Relaxed surfaces of ZrAlC2Ru6 (Fm-3m)

Miller indices refer to the conventional cell with roughly a = 7.9 Å. A slab's termination, or an adsorbate's site, needn't be the most stable one. Unless it was free, the lattice is the bulk crystal's, which may come from another functional.

A (100) slab (2 Al, 4 C, 12 Ru and 2 Zr atoms), relaxed in RPBE with the first 10 atoms held:
20
Lattice="5.7572 0 0 0 5.7572 0 0 0 21.1064" pbc="T T F"
C 2.879 0 6.178
C 0 2.879 6.178
Ru 1.443 1.443 6.403
Ru 4.315 1.443 6.403
Ru 1.443 4.315 6.403
Ru 4.315 4.315 6.403
Zr 0 0 8.285
Ru 2.879 0 8.285
Ru 0 2.879 8.285
Al 2.879 2.879 8.285
C 2.879 0 10.358
Ru 1.465 1.465 10.356
Ru 4.292 1.465 10.356
C 0 2.879 10.358
Ru 1.465 4.292 10.356
Ru 4.292 4.292 10.356
Al 0 0 12.105
Ru 2.879 0 12.301
Ru 0 2.879 12.301
Zr 2.879 2.879 12.281

A (100) slab with N added as an adsorbate (2 Al, 4 C, 1 N, 12 Ru and 2 Zr atoms), relaxed in RPBE with the first 10 atoms held:
21
Lattice="5.7572 0 0 0 5.7572 0 0 0 21.1064" pbc="T T F"
C 2.879 0 6.178
C 0 2.879 6.178
Ru 1.443 1.443 6.403
Ru 4.315 1.443 6.403
Ru 1.443 4.315 6.403
Ru 4.315 4.315 6.403
Zr 0 0 8.285
Ru 2.879 0 8.285
Ru 0 2.879 8.285
Al 2.879 2.879 8.285
C 5.74 2.858 10.344
Ru 4.231 4.231 10.257
C 2.858 5.74 10.344
Ru 4.343 1.392 10.429
Ru 1.496 1.496 10.397
Ru 1.392 4.343 10.429
Al 0.101 0.101 12.198
Ru 5.59 3.063 12.323
Ru 3.063 5.59 12.323
Zr 2.777 2.777 12.375
N 4.405 4.405 13.118
